Relaxed structures from a DFT study of these cases:
- Ge2H6 adsorbed on bare Si(100), with buckled dimers (p(2×2))
- the reaction Ge2H6 → GeH2(GeH3)* + H* on bare Si(100), with buckled dimers (p(2×2))
- the reaction Ge2H6 → GeH3* + GeH3* on bare Si(100), with buckled dimers (p(2×2))

They can include metastable forms and reference structures, such as a clean host or a free molecule. Learned potentials proposed many of the starting structures, and made any amorphous part.

A slab (Ge2H22Si56), relaxed in r2SCAN+rVV10 with the first 32 atoms held:
80
Lattice="10.8715 0 0 0 10.8715 0 0 0 27.5" pbc="T T F"
H 0.814 0.798 6.007
H 6.227 0.815 6
H 1.92 1.904 6.007
H 7.338 1.927 6
H 3.515 3.532 6.007
H 8.969 3.509 6
H 4.622 4.638 6.007
H 10.08 4.62 6
H 6.25 6.233 6.007
H 0.791 6.251 6
H 7.356 7.339 6.007
H 1.903 7.362 6
H 3.533 8.945 6
H 8.951 8.968 6.007
H 4.644 10.056 6
H 10.057 10.074 6.007
Si 0 0 6.928
Si 5.436 0 6.928
Si 2.718 2.718 6.928
Si 8.154 2.718 6.928
Si 0 5.436 6.928
Si 5.436 5.436 6.928
Si 2.718 8.154 6.928
Si 8.154 8.154 6.928
Si 4.077 1.359 8.287
Si 9.513 1.359 8.287
Si 1.359 4.077 8.287
Si 6.795 4.077 8.287
Si 4.077 6.795 8.287
Si 9.513 6.795 8.287
Si 1.359 9.513 8.287
Si 6.795 9.513 8.287
Si 8.143 0.013 9.641
Si 5.483 2.67 9.639
Si 10.828 2.763 9.645
Si 2.709 5.445 9.644
Si 8.167 5.426 9.643
Si 0.046 8.108 9.642
Si 5.389 8.199 9.643
Si 2.727 10.861 9.646
Si 1.341 1.383 10.909
Si 4.103 4.052 10.897
Si 6.775 6.815 10.899
Si 9.535 9.496 10.896
Si 6.816 1.338 11.098
Si 9.493 4.099 11.1
Si 1.379 6.774 11.098
Si 4.053 9.531 11.1
Si 10.868 0 12.229
Si 2.721 2.722 12.228
Si 5.442 5.435 12.218
Si 8.149 8.165 12.219
Si 5.426 0.007 12.502
Si 8.147 2.726 12.503
Si 0.002 5.438 12.509
Si 2.718 8.146 12.509
Si 1.383 3.933 13.744
Si 4.23 6.762 13.731
Si 9.501 6.951 13.744
Si 9.656 1.37 13.755
Si 4.09 1.526 13.765
Si 6.628 4.066 13.764
Si 6.775 9.363 13.754
Si 1.209 9.512 13.758
Si 2.035 0.701 14.475
Si 7.441 6.127 14.473
Si 8.826 10.19 14.482
Si 3.375 4.781 14.666
Si 0.464 2.272 15.185
Si 5.867 7.694 15.194
Si 10.398 8.618 15.194
Si 5.022 3.132 15.278
H 2.317 7.559 16.2
H 2.906 5.152 16.316
H 10.078 5.293 16.305
Ge 2.176 6.358 17.12
Ge 10.825 5.566 17.601
H 3.099 6.488 18.329
H 0.093 4.291 18.42
H 10.124 6.647 18.411

A slab (Ge2H22Si56), relaxed in r2SCAN+rVV10 with the first 32 atoms held:
80
Lattice="10.8715 0 0 0 10.8715 0 0 0 27.5" pbc="T T F"
H 0.814 0.798 6.007
H 6.227 0.815 6
H 1.92 1.904 6.007
H 7.338 1.927 6
H 3.515 3.532 6.007
H 8.969 3.509 6
H 4.622 4.638 6.007
H 10.08 4.62 6
H 6.25 6.233 6.007
H 0.791 6.251 6
H 7.356 7.339 6.007
H 1.903 7.362 6
H 3.533 8.945 6
H 8.951 8.968 6.007
H 4.644 10.056 6
H 10.057 10.074 6.007
Si 0 0 6.928
Si 5.436 0 6.928
Si 2.718 2.718 6.928
Si 8.154 2.718 6.928
Si 0 5.436 6.928
Si 5.436 5.436 6.928
Si 2.718 8.154 6.928
Si 8.154 8.154 6.928
Si 4.077 1.359 8.287
Si 9.513 1.359 8.287
Si 1.359 4.077 8.287
Si 6.795 4.077 8.287
Si 4.077 6.795 8.287
Si 9.513 6.795 8.287
Si 1.359 9.513 8.287
Si 6.795 9.513 8.287
Si 5.484 2.67 9.638
Si 10.837 2.757 9.644
Si 8.162 5.423 9.646
Si 2.696 5.458 9.636
Si 0.039 8.115 9.642
Si 5.397 8.188 9.644
Si 2.731 10.864 9.645
Si 8.15 0.004 9.65
Si 1.333 1.365 10.92
Si 4.091 4.064 10.873
Si 6.789 6.82 10.922
Si 9.538 9.488 10.924
Si 6.817 1.338 11.097
Si 9.496 4.093 11.086
Si 1.37 6.784 11.095
Si 4.061 9.53 11.085
Si 2.718 2.742 12.203
Si 5.412 5.436 12.206
Si 10.859 0.012 12.261
Si 8.142 8.167 12.261
Si 8.194 2.686 12.497
Si 10.842 5.456 12.492
Si 2.698 8.183 12.492
Si 5.468 10.832 12.495
Si 4.019 1.415 13.684
Si 1.324 3.926 13.707
Si 6.739 4.133 13.69
Si 4.227 6.83 13.709
Si 9.623 1.282 13.788
Si 9.534 6.974 13.79
Si 6.873 9.404 13.787
Si 1.18 9.491 13.79
Si 1.951 0.688 14.481
Si 7.464 6.205 14.48
Si 3.223 4.93 14.615
Si 4.903 3.248 14.861
Si 8.69 10.337 14.981
Si 0.421 2.292 15.17
Si 5.861 7.737 15.168
Si 10.41 8.616 15.271
H 2.873 5.268 16.262
H 8.229 10.797 16.329
Ge 5.013 3.09 17.234
H 4.521 1.77 17.82
Ge 3.378 4.784 17.772
H 6.339 3.485 17.875
H 3.839 6.13 18.311
H 2.035 4.372 18.359

A slab (Ge2H22Si56), relaxed in r2SCAN+rVV10 with the first 32 atoms held:
80
Lattice="10.8715 0 0 0 10.8715 0 0 0 27.5" pbc="T T F"
H 0.814 0.798 6.007
H 6.227 0.815 6
H 1.92 1.904 6.007
H 7.338 1.927 6
H 3.515 3.532 6.007
H 8.969 3.509 6
H 4.622 4.638 6.007
H 10.08 4.62 6
H 6.25 6.233 6.007
H 0.791 6.251 6
H 7.356 7.339 6.007
H 1.903 7.362 6
H 3.533 8.945 6
H 8.951 8.968 6.007
H 4.644 10.056 6
H 10.057 10.074 6.007
Si 0 0 6.928
Si 5.436 0 6.928
Si 2.718 2.718 6.928
Si 8.154 2.718 6.928
Si 0 5.436 6.928
Si 5.436 5.436 6.928
Si 2.718 8.154 6.928
Si 8.154 8.154 6.928
Si 4.077 1.359 8.287
Si 9.513 1.359 8.287
Si 1.359 4.077 8.287
Si 6.795 4.077 8.287
Si 4.077 6.795 8.287
Si 9.513 6.795 8.287
Si 1.359 9.513 8.287
Si 6.795 9.513 8.287
Si 8.136 0.02 9.638
Si 5.478 2.676 9.637
Si 10.832 2.752 9.647
Si 2.713 5.441 9.649
Si 8.17 5.431 9.643
Si 0.049 8.106 9.638
Si 5.398 8.195 9.644
Si 2.718 10.861 9.649
Si 1.341 1.381 10.935
Si 4.101 4.045 10.911
Si 6.772 6.806 10.914
Si 9.531 9.497 10.878
Si 6.809 1.347 11.092
Si 9.502 4.102 11.085
Si 1.381 6.776 11.098
Si 4.051 9.528 11.086
Si 5.433 5.438 12.236
Si 8.165 8.172 12.211
Si 10.852 10.844 12.239
Si 2.708 2.729 12.257
Si 5.4 0.024 12.481
Si 8.136 2.755 12.482
Si 0.033 5.405 12.502
Si 2.751 8.124 12.503
Si 9.658 1.428 13.732
Si 4.2 6.708 13.748
Si 9.473 6.868 13.705
Si 6.744 9.379 13.713
Si 1.297 9.542 13.74
Si 4.095 1.534 13.786
Si 1.447 3.974 13.778
Si 6.621 4.059 13.78
Si 2.036 0.753 14.491
Si 7.402 6.122 14.474
Si 8.706 10.334 14.455
Si 10.336 8.676 14.948
Si 3.276 4.902 14.96
Si 0.452 2.311 15.175
Si 5.852 7.712 15.151
Si 4.983 3.175 15.263
H 2.116 7.218 16.845
Ge 2.651 5.798 17.069
Ge 10.291 8.431 17.319
H 10.361 6.964 17.719
H 1.555 4.99 17.761
H 8.95 9.006 17.78
H 3.845 5.906 18.013
H 0.548 9.215 17.975

A slab (Ge2H22Si56), relaxed in r2SCAN+rVV10 with the first 32 atoms held:
80
Lattice="10.8715 0 0 0 10.8715 0 0 0 27.5" pbc="T T F"
H 0.814 0.798 6.007
H 6.227 0.815 6
H 1.92 1.904 6.007
H 7.338 1.927 6
H 3.515 3.532 6.007
H 8.969 3.509 6
H 4.622 4.638 6.007
H 10.08 4.62 6
H 6.25 6.233 6.007
H 0.791 6.251 6
H 7.356 7.339 6.007
H 1.903 7.362 6
H 3.533 8.945 6
H 8.951 8.968 6.007
H 4.644 10.056 6
H 10.057 10.074 6.007
Si 0 0 6.928
Si 5.436 0 6.928
Si 2.718 2.718 6.928
Si 8.154 2.718 6.928
Si 0 5.436 6.928
Si 5.436 5.436 6.928
Si 2.718 8.154 6.928
Si 8.154 8.154 6.928
Si 4.077 1.359 8.287
Si 9.513 1.359 8.287
Si 1.359 4.077 8.287
Si 6.795 4.077 8.287
Si 4.077 6.795 8.287
Si 9.513 6.795 8.287
Si 1.359 9.513 8.287
Si 6.795 9.513 8.287
Si 8.143 0.014 9.645
Si 5.477 2.68 9.645
Si 10.826 2.763 9.642
Si 2.706 5.446 9.646
Si 8.172 5.418 9.641
Si 0.039 8.113 9.644
Si 5.393 8.196 9.638
Si 2.726 10.864 9.646
Si 1.335 1.384 10.905
Si 4.096 4.062 10.913
Si 6.779 6.81 10.886
Si 9.529 9.496 10.909
Si 6.819 1.35 11.096
Si 9.497 4.092 11.106
Si 1.37 6.77 11.096
Si 4.06 9.53 11.092
Si 0.001 0.001 12.236
Si 2.716 2.717 12.237
Si 5.47 5.417 12.217
Si 8.173 8.123 12.209
Si 5.433 0.009 12.49
Si 8.151 2.72 12.52
Si 10.87 5.438 12.517
Si 2.711 8.156 12.491
Si 4.186 6.742 13.71
Si 9.462 6.917 13.746
Si 6.848 9.404 13.705
Si 9.668 1.364 13.773
Si 4.08 1.503 13.763
Si 1.352 3.922 13.774
Si 6.677 4.126 13.758
Si 1.216 9.509 13.762
Si 2.025 0.693 14.501
Si 3.428 4.683 14.497
Si 8.906 10.16 14.497
Si 7.697 5.9 14.943
Si 5.995 7.597 14.962
Si 0.452 2.265 15.224
Si 5.029 3.152 15.185
Si 10.437 8.557 15.181
H 4.152 9.297 16.971
H 9.673 4.624 17.142
Ge 5.314 8.316 17.119
Ge 8.335 5.361 17.168
H 7.29 4.467 17.829
H 6.463 9.023 17.833
H 8.489 6.631 18
H 4.848 7.134 17.963

A slab (Ge2H22Si56), relaxed in r2SCAN+rVV10 with the first 32 atoms held:
80
Lattice="10.8715 0 0 0 10.8715 0 0 0 27.5" pbc="T T F"
H 0.814 0.798 6.007
H 6.227 0.815 6
H 1.92 1.904 6.007
H 7.338 1.927 6
H 3.515 3.532 6.007
H 8.969 3.509 6
H 4.622 4.638 6.007
H 10.08 4.62 6
H 6.25 6.233 6.007
H 0.791 6.251 6
H 7.356 7.339 6.007
H 1.903 7.362 6
H 3.533 8.945 6
H 8.951 8.968 6.007
H 4.644 10.056 6
H 10.057 10.074 6.007
Si 0 0 6.928
Si 5.436 0 6.928
Si 2.718 2.718 6.928
Si 8.154 2.718 6.928
Si 0 5.436 6.928
Si 5.436 5.436 6.928
Si 2.718 8.154 6.928
Si 8.154 8.154 6.928
Si 4.077 1.359 8.287
Si 9.513 1.359 8.287
Si 1.359 4.077 8.287
Si 6.795 4.077 8.287
Si 4.077 6.795 8.287
Si 9.513 6.795 8.287
Si 1.359 9.513 8.287
Si 6.795 9.513 8.287
Si 8.143 0.011 9.644
Si 5.483 2.67 9.639
Si 10.827 2.763 9.645
Si 2.709 5.446 9.644
Si 8.166 5.426 9.643
Si 0.046 8.109 9.641
Si 5.39 8.199 9.644
Si 2.727 10.861 9.645
Si 1.34 1.382 10.906
Si 4.104 4.053 10.896
Si 6.776 6.815 10.9
Si 9.536 9.493 10.899
Si 6.816 1.339 11.098
Si 9.49 4.097 11.1
Si 1.379 6.775 11.096
Si 4.054 9.534 11.1
Si 10.869 0 12.229
Si 2.722 2.72 12.224
Si 5.442 5.435 12.219
Si 8.152 8.159 12.224
Si 5.428 0.011 12.504
Si 8.145 2.723 12.507
Si -0.001 5.439 12.502
Si 2.715 8.152 12.506
Si 1.373 3.929 13.73
Si 4.227 6.769 13.724
Si 9.657 1.366 13.758
Si 4.084 1.526 13.768
Si 6.625 4.064 13.768
Si 9.508 6.944 13.754
Si 6.786 9.372 13.752
Si 1.209 9.513 13.761
Si 2.027 0.705 14.48
Si 7.445 6.123 14.473
Si 8.843 10.18 14.492
Si 3.36 4.788 14.649
Si 0.456 2.281 15.186
Si 5.873 7.7 15.18
Si 10.414 8.604 15.208
Si 5.002 3.146 15.274
H 2.721 5.198 16.224
H 2.575 7.657 16.501
Ge 2.738 6.387 17.322
H 5.757 5.295 17.749
H 1.443 6.048 18.055
Ge 4.77 6.094 18.579
H 5.318 7.468 18.925
H 4.405 5.33 19.848

A slab (Ge2H22Si56), relaxed in r2SCAN+rVV10 with the first 32 atoms held:
80
Lattice="10.8715 0 0 0 10.8715 0 0 0 27.5" pbc="T T F"
H 0.814 0.798 6.007
H 6.227 0.815 6
H 1.92 1.904 6.007
H 7.338 1.927 6
H 3.515 3.532 6.007
H 8.969 3.509 6
H 4.622 4.638 6.007
H 10.08 4.62 6
H 6.25 6.233 6.007
H 0.791 6.251 6
H 7.356 7.339 6.007
H 1.903 7.362 6
H 3.533 8.945 6
H 8.951 8.968 6.007
H 4.644 10.056 6
H 10.057 10.074 6.007
Si 0 0 6.928
Si 5.436 0 6.928
Si 2.718 2.718 6.928
Si 8.154 2.718 6.928
Si 0 5.436 6.928
Si 5.436 5.436 6.928
Si 2.718 8.154 6.928
Si 8.154 8.154 6.928
Si 4.077 1.359 8.287
Si 9.513 1.359 8.287
Si 1.359 4.077 8.287
Si 6.795 4.077 8.287
Si 4.077 6.795 8.287
Si 9.513 6.795 8.287
Si 1.359 9.513 8.287
Si 6.795 9.513 8.287
Si 8.144 0.012 9.646
Si 5.478 2.679 9.644
Si 10.827 2.764 9.642
Si 2.704 5.447 9.645
Si 8.173 5.417 9.64
Si 0.039 8.113 9.644
Si 5.393 8.197 9.637
Si 2.726 10.864 9.646
Si 1.335 1.384 10.906
Si 4.094 4.06 10.909
Si 6.78 6.811 10.884
Si 9.529 9.494 10.913
Si 6.82 1.349 11.096
Si 9.498 4.092 11.106
Si 1.368 6.77 11.096
Si 4.059 9.531 11.091
Si 0.002 0.002 12.237
Si 2.719 2.715 12.237
Si 5.467 5.417 12.207
Si 8.174 8.119 12.214
Si 5.434 0.009 12.489
Si 8.153 2.721 12.519
Si 10.87 5.437 12.52
Si 2.709 8.157 12.488
Si 6.673 4.129 13.747
Si 4.185 6.742 13.701
Si 6.849 9.404 13.704
Si 9.671 1.368 13.776
Si 4.083 1.502 13.765
Si 1.354 3.919 13.774
Si 9.463 6.913 13.757
Si 1.216 9.51 13.763
Si 2.028 0.692 14.503
Si 3.431 4.681 14.492
Si 8.909 10.161 14.492
Si 7.687 5.896 14.943
Si 5.99 7.599 14.958
Si 0.456 2.264 15.229
Si 5.035 3.154 15.184
Si 10.437 8.561 15.183
H 4.343 9.53 16.921
Ge 5.267 8.325 17.099
H 8.88 3.893 17.17
Ge 8.218 5.269 17.175
H 9.176 6.278 17.802
H 4.497 7.219 17.815
H 6.951 5.205 18.022
H 6.458 8.746 17.955

A slab (Ge2H22Si56), relaxed in r2SCAN+rVV10 with the first 32 atoms held:
80
Lattice="10.8715 0 0 0 10.8715 0 0 0 27.5" pbc="T T F"
H 0.814 0.797 6.007
H 6.227 0.815 6
H 1.92 1.904 6.007
H 7.338 1.927 6
H 3.515 3.532 6.007
H 8.969 3.509 6
H 4.622 4.638 6.007
H 10.08 4.62 6
H 6.25 6.233 6.007
H 0.791 6.251 6
H 7.356 7.339 6.007
H 1.903 7.362 6
H 3.533 8.945 6
H 8.951 8.968 6.007
H 4.644 10.056 6
H 10.057 10.074 6.007
Si 0 0 6.928
Si 5.436 0 6.928
Si 2.718 2.718 6.928
Si 8.154 2.718 6.928
Si 0 5.436 6.928
Si 5.436 5.436 6.928
Si 2.718 8.154 6.928
Si 8.154 8.154 6.928
Si 4.077 1.359 8.287
Si 9.513 1.359 8.287
Si 1.359 4.077 8.287
Si 6.795 4.077 8.287
Si 4.077 6.795 8.287
Si 9.513 6.795 8.287
Si 1.359 9.513 8.287
Si 6.795 9.513 8.287
Si 8.145 0.011 9.647
Si 5.482 2.674 9.644
Si 10.826 2.764 9.642
Si 2.706 5.445 9.645
Si 8.162 5.427 9.645
Si 0.044 8.109 9.645
Si 5.388 8.202 9.64
Si 2.729 10.859 9.642
Si 1.337 1.377 10.897
Si 4.098 4.057 10.902
Si 6.768 6.82 10.898
Si 9.532 9.49 10.908
Si 6.818 1.34 11.101
Si 9.493 4.098 11.099
Si 1.379 6.773 11.101
Si 4.055 9.534 11.099
Si 0.004 0 12.231
Si 2.722 2.707 12.22
Si 5.432 5.437 12.222
Si 8.152 8.151 12.226
Si 8.154 2.726 12.511
Si -0.001 5.434 12.509
Si 2.725 8.146 12.506
Si 5.444 10.865 12.504
Si 1.371 3.921 13.745
Si 6.644 4.107 13.738
Si 9.488 6.939 13.742
Si 9.663 1.361 13.76
Si 4.092 1.507 13.755
Si 4.243 6.806 13.767
Si 6.784 9.347 13.764
Si 1.214 9.501 13.76
Si 2.041 0.681 14.487
Si 3.429 4.746 14.476
Si 8.839 10.171 14.475
Si 7.5 6.09 14.668
Si 0.472 2.257 15.196
Si 5.001 3.176 15.194
Si 10.406 8.597 15.189
Si 5.854 7.738 15.275
H 8.53 3.313 16.308
H 0.797 5.571 16.287
H 7.992 5.731 16.316
Ge 8.702 4.553 17.17
Ge 0.076 5.308 17.6
H 0.776 4.212 18.391
H 7.787 4.498 18.391
H 10.852 6.584 18.425

A slab (Ge2H22Si56), relaxed in r2SCAN+rVV10 with the first 32 atoms held:
80
Lattice="10.8715 0 0 0 10.8715 0 0 0 27.5" pbc="T T F"
H 0.814 0.798 6.007
H 6.227 0.815 6
H 1.92 1.904 6.007
H 7.338 1.927 6
H 3.515 3.532 6.007
H 8.969 3.509 6
H 4.622 4.638 6.007
H 10.08 4.62 6
H 6.25 6.233 6.007
H 0.791 6.251 6
H 7.356 7.339 6.007
H 1.903 7.362 6
H 3.533 8.945 6
H 8.951 8.968 6.007
H 4.644 10.056 6
H 10.057 10.074 6.007
Si 0 0 6.928
Si 5.436 0 6.928
Si 2.718 2.718 6.928
Si 8.154 2.718 6.928
Si 0 5.436 6.928
Si 5.436 5.436 6.928
Si 2.718 8.154 6.928
Si 8.154 8.154 6.928
Si 4.077 1.359 8.287
Si 9.513 1.359 8.287
Si 1.359 4.077 8.287
Si 6.795 4.077 8.287
Si 4.077 6.795 8.287
Si 9.513 6.795 8.287
Si 1.359 9.513 8.287
Si 6.795 9.513 8.287
Si 8.143 0.013 9.646
Si 5.477 2.68 9.644
Si 10.826 2.763 9.643
Si 2.705 5.446 9.646
Si 8.173 5.417 9.641
Si 0.039 8.112 9.644
Si 5.393 8.197 9.637
Si 2.726 10.864 9.646
Si 1.335 1.384 10.906
Si 4.095 4.061 10.912
Si 6.779 6.81 10.886
Si 9.53 9.496 10.911
Si 6.82 1.35 11.096
Si 9.498 4.092 11.107
Si 1.369 6.769 11.096
Si 4.059 9.531 11.092
Si 0.003 0.001 12.238
Si 2.717 2.716 12.238
Si 5.47 5.416 12.213
Si 8.174 8.121 12.211
Si 5.434 0.009 12.488
Si 8.153 2.72 12.521
Si 10.869 5.437 12.52
Si 2.709 8.156 12.489
Si 4.185 6.741 13.704
Si 6.848 9.405 13.703
Si 9.67 1.365 13.776
Si 4.081 1.501 13.764
Si 1.352 3.919 13.776
Si 6.676 4.128 13.755
Si 9.461 6.915 13.752
Si 1.217 9.508 13.765
Si 2.027 0.69 14.504
Si 3.429 4.681 14.494
Si 8.907 10.16 14.496
Si 7.69 5.902 14.945
Si 5.989 7.601 14.959
Si 0.456 2.262 15.23
Si 5.03 3.152 15.183
Si 10.437 8.558 15.184
H 4.138 9.343 16.919
Ge 5.268 8.328 17.099
H 9.448 4.371 17.173
Ge 8.272 5.346 17.181
H 7.091 4.693 17.89
H 8.674 6.601 17.949
H 4.742 7.153 17.918
H 6.41 8.998 17.856
